Relaxed structures: Fm-3m Li2O(111) on Fm-3m CaS(100)

9 cells of Li2O(111) on 5 of CaS(100), with [1-21] along [001]; the film is strained by +1.7% and −2.2% in the plane and +0.3% along its normal. The learned potential PET-MAD placed the film on the substrate, for up to three pairs of terminations. DFT then relaxed up to 6 Å on each side of the interface, with the rest of the substrate held and the rest of the film rigid, and the same atoms of each slab alone.

The interface (35 Ca, 126 Li, 63 O and 35 S atoms), relaxed in r2SCAN+rVV10:
259
Lattice="4.0193 4.0193 0 -12.0579 8.0386 0 0 0 50.4" pbc="T T F"
S -2.006 2.008 6.94
S -6.026 6.027 6.94
S -2.006 6.027 6.94
S -10.045 10.046 6.94
S -6.026 10.046 6.94
Ca -4.016 4.017 7.021
Ca 0.003 4.017 7.021
Ca -12.054 8.036 7.021
Ca -8.035 8.036 7.021
Ca -4.016 8.036 7.021
S 0 -0.001 9.814
Ca -2.007 2.009 9.78
S -4.019 4.019 9.814
S 0 4.019 9.814
Ca -6.027 6.028 9.78
Ca -2.007 6.028 9.78
S -8.038 8.038 9.814
S -4.019 8.038 9.814
Ca -10.046 10.047 9.78
Ca -6.027 10.048 9.78
Ca 0 0 12.637
S -2.01 2.01 12.637
S 2.01 2.01 12.637
Ca -4.019 4.019 12.637
Ca 0 4.019 12.637
S -6.029 6.029 12.637
S -2.01 6.029 12.637
Ca -8.039 8.039 12.637
Ca -4.019 8.039 12.637
S -6.029 10.048 12.637
S 0 0 15.479
Ca -2.01 2.01 15.479
Ca 2.01 2.01 15.479
S -4.019 4.019 15.479
S 0 4.019 15.479
Ca -6.029 6.029 15.479
Ca -2.01 6.029 15.479
S -8.039 8.039 15.479
S -4.019 8.039 15.479
Ca -6.029 10.048 15.479
Ca 0 0 18.321
S -2.01 2.01 18.321
S 2.01 2.01 18.321
Ca -4.019 4.019 18.321
Ca 0 4.019 18.321
S -6.029 6.029 18.321
S -2.01 6.029 18.321
Ca -8.039 8.039 18.321
Ca -4.019 8.039 18.321
S -6.029 10.048 18.321
S 0.007 4.025 21.125
Ca -6.01 6.017 21.149
Ca -2.009 6.032 21.133
S -8.03 8.036 21.134
S -4.02 8.047 21.129
Ca -10.043 10.047 21.135
Ca -6.041 10.067 21.146
S -0.002 0.005 21.172
Ca -2.003 2.016 21.178
S -4.014 4.016 21.172
S 1.995 2.012 23.916
Ca -0.002 4.022 23.85
S -2.009 6.014 23.909
Ca -3.985 7.993 23.882
Ca -8.087 8.074 23.9
S -6.048 6.065 23.988
S -5.991 10.024 23.973
S -1.983 2.028 24.073
Ca -4.069 4.037 24.136
Ca -8.009 11.996 24.127
Li -1.693 6.656 26.229
Li -9.364 10.318 26.23
Li -4.896 6.021 26.28
Li -10.008 7.094 26.267
Li -0.369 1.642 26.407
Li -2.32 3.573 26.383
O -4.243 4.123 26.631
Li -6.834 8.153 26.59
Li -3.825 9.169 26.611
O -7.879 11.777 26.645
Li 0.706 4.655 26.673
O -3.413 7.308 26.987
O -8.702 8.578 26.955
O 1.062 2.836 27.136
O -1.119 5.015 27.119
O -6.497 6.396 27.246
O -5.595 9.511 27.233
O -2.023 1.934 27.289
Li -5.984 4.556 27.636
Li -2.981 5.455 27.585
Li -10.55 9.012 27.586
Li -7.439 10.018 27.623
Li 2.512 4.128 27.711
Li 0.17 6.471 27.7
Li -8.306 6.864 27.819
Li -5.133 7.706 27.832
Li -0.701 3.26 27.872
Li -3.331 7.281 29.037
Li -8.729 8.66 29.038
Li -2.053 1.904 29.123
Li 1.129 2.804 29.057
Li -1.148 5.086 29.053
Li -6.491 6.362 29.106
Li -5.63 9.525 29.1
Li -4.248 4.178 29.204
Li -7.814 11.763 29.189
O 2.471 4.146 29.746
O -6.02 4.582 29.719
O -2.937 5.495 29.702
O 0.19 6.425 29.744
O -10.515 9.053 29.7
O -7.411 9.99 29.713
O -0.668 3.288 29.788
O -8.276 6.866 29.769
O -5.128 7.739 29.774
Li -0.232 1.512 30.404
Li -2.438 3.723 30.405
Li 0.647 4.601 30.397
Li -4.693 5.986 30.407
Li -1.587 6.835 30.408
Li -10.029 7.3 30.405
Li -6.943 8.183 30.394
Li -3.812 9.068 30.394
Li -9.175 10.408 30.406
Li -0.669 3.285 31.719
Li 2.457 4.178 31.719
Li -6.028 4.625 31.719
Li -2.902 5.518 31.719
Li 0.224 6.411 31.719
Li -8.261 6.858 31.719
Li -5.135 7.751 31.719
Li -10.494 9.091 31.719
Li -7.368 9.984 31.719
O -0.223 1.499 32.38
O -2.456 3.732 32.38
O 0.671 4.625 32.38
O -4.689 5.965 32.38
O -1.562 6.858 32.38
O -10.048 7.304 32.38
O -6.922 8.197 32.38
O -3.795 9.091 32.38
O -9.154 10.43 32.38
Li -2.009 1.945 33.041
Li 1.117 2.838 33.041
Li -4.242 4.178 33.041
Li -1.116 5.071 33.041
Li -6.475 6.411 33.041
Li -3.349 7.304 33.041
Li -8.708 8.644 33.041
Li -5.582 9.537 33.041
Li -7.815 11.77 33.041
Li -0.223 1.499 34.362
Li -2.456 3.732 34.362
Li 0.671 4.625 34.362
Li -4.689 5.965 34.362
Li -1.562 6.858 34.362
Li -10.048 7.304 34.362
Li -6.922 8.197 34.362
Li -3.795 9.091 34.362
Li -9.154 10.43 34.362
O -2.009 1.945 35.023
O 1.117 2.838 35.023
O -4.242 4.178 35.023
O -1.116 5.071 35.023
O -6.475 6.411 35.023
O -3.349 7.304 35.023
O -8.708 8.644 35.023
O -5.582 9.537 35.023
O -7.815 11.77 35.023
Li -0.669 3.285 35.683
Li 2.457 4.178 35.683
Li -6.028 4.625 35.683
Li -2.902 5.518 35.683
Li 0.224 6.411 35.683
Li -8.261 6.858 35.683
Li -5.135 7.751 35.683
Li -10.494 9.091 35.683
Li -7.368 9.984 35.683
Li -2.009 1.945 37.005
Li 1.117 2.838 37.005
Li -4.242 4.178 37.005
Li -1.116 5.071 37.005
Li -6.475 6.411 37.005
Li -3.349 7.304 37.005
Li -8.708 8.644 37.005
Li -5.582 9.537 37.005
Li -7.815 11.77 37.005
O -0.669 3.285 37.665
O 2.457 4.178 37.665
O -6.028 4.625 37.665
O -2.902 5.518 37.665
O 0.224 6.411 37.665
O -8.261 6.858 37.665
O -5.135 7.751 37.665
O -10.494 9.091 37.665
O -7.368 9.984 37.665
Li -0.223 1.499 38.326
Li -2.456 3.732 38.326
Li 0.671 4.625 38.326
Li -4.689 5.965 38.326
Li -1.562 6.858 38.326
Li -10.048 7.304 38.326
Li -6.922 8.197 38.326
Li -3.795 9.091 38.326
Li -9.154 10.43 38.326
Li -0.659 3.293 39.63
Li 2.467 4.186 39.63
Li -6.019 4.633 39.63
Li -2.892 5.526 39.63
Li 0.234 6.419 39.63
Li -8.252 6.866 39.63
Li -5.125 7.759 39.63
Li -10.484 9.099 39.63
Li -7.358 9.992 39.63
O -0.207 1.508 40.278
O -2.44 3.741 40.278
O 0.686 4.634 40.278
O -4.673 5.974 40.278
O -1.547 6.867 40.278
O -10.032 7.314 40.278
O -6.906 8.207 40.278
O -3.78 9.1 40.278
O -9.139 10.44 40.278
Li -1.996 1.956 40.937
Li 1.13 2.849 40.937
Li -4.229 4.189 40.937
Li -1.103 5.082 40.937
Li -6.462 6.422 40.937
Li -3.336 7.315 40.937
Li -8.695 8.655 40.937
Li -5.569 9.548 40.937
Li -7.802 11.781 40.937
Li -0.198 1.521 42.249
Li -2.431 3.754 42.249
Li 0.696 4.647 42.249
Li -4.663 5.987 42.249
Li -1.537 6.88 42.249
Li -10.023 7.327 42.249
Li -6.896 8.22 42.249
Li -3.77 9.113 42.249
Li -9.129 10.453 42.249
O -1.983 1.968 42.909
O 1.143 2.861 42.909
O -4.216 4.201 42.909
O -1.09 5.094 42.909
O -6.449 6.434 42.909
O -3.323 7.327 42.909
O -8.682 8.667 42.909
O -5.556 9.56 42.909
O -7.789 11.793 42.909
Li -0.636 3.316 43.538
Li 2.49 4.209 43.538
Li -5.995 4.656 43.538
Li -2.869 5.549 43.538
Li 0.257 6.442 43.538
Li -8.228 6.889 43.538
Li -5.102 7.782 43.538
Li -10.461 9.122 43.538
Li -7.335 10.015 43.538

The strained slab of Fm-3m Li2O(111) alone (126 Li and 63 O atoms), relaxed in r2SCAN+rVV10:
189
Lattice="4.0193 4.0193 0 -12.0579 8.0386 0 0 0 30.24" pbc="T T F"
Li -0.256 1.466 6.58
Li -2.489 3.699 6.58
Li 0.637 4.592 6.58
Li -4.722 5.932 6.58
Li -1.596 6.825 6.58
Li -10.081 7.272 6.58
Li -6.954 8.165 6.58
Li -3.828 9.058 6.58
Li -9.188 10.398 6.58
O -2.033 1.922 7.207
O 1.093 2.815 7.207
O -4.266 4.155 7.207
O -1.139 5.048 7.207
O -6.499 6.388 7.207
O -3.373 7.281 7.207
O -8.732 8.621 7.207
O -5.605 9.514 7.207
O -7.838 11.747 7.207
Li -0.691 3.264 7.873
Li 2.436 4.157 7.873
Li -6.05 4.604 7.873
Li -2.923 5.497 7.873
Li 0.203 6.39 7.873
Li -8.283 6.837 7.873
Li -5.157 7.73 7.873
Li -10.515 9.07 7.873
Li -7.389 9.963 7.873
Li -2.022 1.934 9.19
Li 1.104 2.827 9.19
Li -4.255 4.166 9.19
Li -1.129 5.06 9.19
Li -6.488 6.399 9.19
Li -3.362 7.293 9.19
Li -8.721 8.632 9.19
Li -5.595 9.526 9.19
Li -7.827 11.758 9.19
O -0.68 3.276 9.848
O 2.446 4.169 9.848
O -6.039 4.615 9.848
O -2.913 5.509 9.848
O 0.214 6.402 9.848
O -8.272 6.848 9.848
O -5.146 7.742 9.848
O -10.505 9.081 9.848
O -7.378 9.975 9.848
Li -0.231 1.491 10.507
Li -2.464 3.724 10.507
Li 0.662 4.618 10.507
Li -4.697 5.957 10.507
Li -1.571 6.851 10.507
Li -10.056 7.297 10.507
Li -6.93 8.19 10.507
Li -3.804 9.083 10.507
Li -9.163 10.423 10.507
Li -0.668 3.288 11.818
Li 2.458 4.181 11.818
Li -6.027 4.627 11.818
Li -2.901 5.521 11.818
Li 0.225 6.414 11.818
Li -8.261 6.86 11.818
Li -5.134 7.754 11.818
Li -10.493 9.093 11.818
Li -7.367 9.986 11.818
O -0.222 1.501 12.478
O -2.455 3.734 12.478
O 0.671 4.627 12.478
O -4.688 5.967 12.478
O -1.562 6.86 12.478
O -10.047 7.307 12.478
O -6.921 8.2 12.478
O -3.795 9.093 12.478
O -9.154 10.433 12.478
Li -2.008 1.948 13.139
Li 1.118 2.841 13.139
Li -4.241 4.181 13.139
Li -1.115 5.074 13.139
Li -6.474 6.414 13.139
Li -3.348 7.307 13.139
Li -8.707 8.647 13.139
Li -5.581 9.54 13.139
Li -7.814 11.773 13.139
Li -0.222 1.501 14.46
Li -2.455 3.734 14.46
Li 0.671 4.627 14.46
Li -4.688 5.967 14.46
Li -1.562 6.86 14.46
Li -10.047 7.307 14.46
Li -6.921 8.2 14.46
Li -3.795 9.093 14.46
Li -9.154 10.433 14.46
O -2.008 1.948 15.121
O 1.118 2.841 15.121
O -4.241 4.181 15.121
O -1.115 5.074 15.121
O -6.474 6.414 15.121
O -3.348 7.307 15.121
O -8.707 8.647 15.121
O -5.581 9.54 15.121
O -7.814 11.773 15.121
Li -0.668 3.288 15.781
Li 2.458 4.181 15.781
Li -6.027 4.627 15.781
Li -2.901 5.521 15.781
Li 0.225 6.414 15.781
Li -8.261 6.86 15.781
Li -5.134 7.754 15.781
Li -10.493 9.093 15.781
Li -7.367 9.986 15.781
Li -2.008 1.948 17.103
Li 1.118 2.841 17.103
Li -4.241 4.181 17.103
Li -1.115 5.074 17.103
Li -6.474 6.414 17.103
Li -3.348 7.307 17.103
Li -8.707 8.647 17.103
Li -5.581 9.54 17.103
Li -7.814 11.773 17.103
O -0.668 3.288 17.763
O 2.458 4.181 17.763
O -6.027 4.627 17.763
O -2.901 5.521 17.763
O 0.225 6.414 17.763
O -8.261 6.86 17.763
O -5.134 7.754 17.763
O -10.493 9.093 17.763
O -7.367 9.986 17.763
Li -0.222 1.501 18.424
Li -2.455 3.734 18.424
Li 0.671 4.627 18.424
Li -4.688 5.967 18.424
Li -1.562 6.86 18.424
Li -10.047 7.307 18.424
Li -6.921 8.2 18.424
Li -3.795 9.093 18.424
Li -9.154 10.433 18.424
Li -0.659 3.296 19.729
Li 2.467 4.189 19.729
Li -6.018 4.636 19.729
Li -2.892 5.529 19.729
Li 0.235 6.422 19.729
Li -8.251 6.868 19.729
Li -5.125 7.762 19.729
Li -10.484 9.101 19.729
Li -7.357 9.995 19.729
O -0.206 1.51 20.376
O -2.439 3.743 20.376
O 0.687 4.636 20.376
O -4.672 5.976 20.376
O -1.546 6.87 20.376
O -10.031 7.316 20.376
O -6.905 8.209 20.376
O -3.779 9.102 20.376
O -9.138 10.442 20.376
Li -1.996 1.959 21.036
Li 1.131 2.852 21.036
Li -4.229 4.192 21.036
Li -1.102 5.085 21.036
Li -6.462 6.425 21.036
Li -3.335 7.318 21.036
Li -8.694 8.658 21.036
Li -5.568 9.551 21.036
Li -7.801 11.784 21.036
Li -0.197 1.524 22.347
Li -2.43 3.757 22.347
Li 0.696 4.65 22.347
Li -4.663 5.99 22.347
Li -1.537 6.883 22.347
Li -10.022 7.33 22.347
Li -6.896 8.223 22.347
Li -3.77 9.116 22.347
Li -9.129 10.456 22.347
O -1.983 1.971 23.007
O 1.144 2.864 23.007
O -4.216 4.204 23.007
O -1.089 5.097 23.007
O -6.449 6.437 23.007
O -3.322 7.33 23.007
O -8.681 8.67 23.007
O -5.555 9.563 23.007
O -7.788 11.796 23.007
Li -0.635 3.319 23.636
Li 2.491 4.212 23.636
Li -5.994 4.659 23.636
Li -2.868 5.552 23.636
Li 0.258 6.445 23.636
Li -8.227 6.891 23.636
Li -5.101 7.785 23.636
Li -10.46 9.124 23.636
Li -7.334 10.018 23.636
